Tetragonal NiInGaTe4 from first principles

NiInGaTe4 was modelled from MgInGaTe4 (I-4; itself a constructed crystal) by replacing Mg by Ni.

VASP relaxed the cell in PBEsol, with PBE PAW potentials (Ni, Ga_d, In_d, Te), a 450 eV cutoff, Gaussian smearing of 0.1 eV. A copy was also relaxed with the machine-learned potential MACE-MPA-0.

Computing times, on virtual CPUs of a shared Intel Xeon server
Method | k-points | One run
PBEsol (VASP) | 8×8×8 | not given
r2SCAN (GPAW) | 8×8×8 | 6 min on 8 CPUs
HSE06 (VASP) | 5×5×5 | not given
MACE-MPA-0 | n/a | under 1 s on 1 CPU
One run is the wall time to compute the 7-atom cell from scratch, at fixed geometry with those k-points, plus any analysis of its bands, orbitals and charges, which differs between methods.

The properties listed below are for a state with no moment on Ni. The density of states is a broadened average over interpolated bands, and can be 20% or more from the value at the Fermi level itself.

{"space_group": "I-4 (No. 82)", "abc_angstrom": [5.824, 5.824, 11.9], "angles": [90, 90, 90], "sites": [["Ni", "2a", 0, 0, 0], ["Ga", "2b", 0, 0, 0.5], ["In", "2d", 0.5, 0, 0.25], ["Te", "8g", 0.2259, 0.3051, 0.3759]]}

At 0 K, MACE-MPA-0 finds no imaginary vibration in a supercell of 56 atoms.

Method | Formation energy (eV/atom) | Volume per atom (Å³) | Bulk modulus (GPa) | Density of states at E_F (states/eV per atom)
PBEsol | −0.166 | 28.83 | n/a | 0.81
MACE-MPA-0 | −0.265 | 31.14 | 30 | n/a

It has no band gap in PBEsol, and the states at the Fermi level are mainly Ni d and Te p.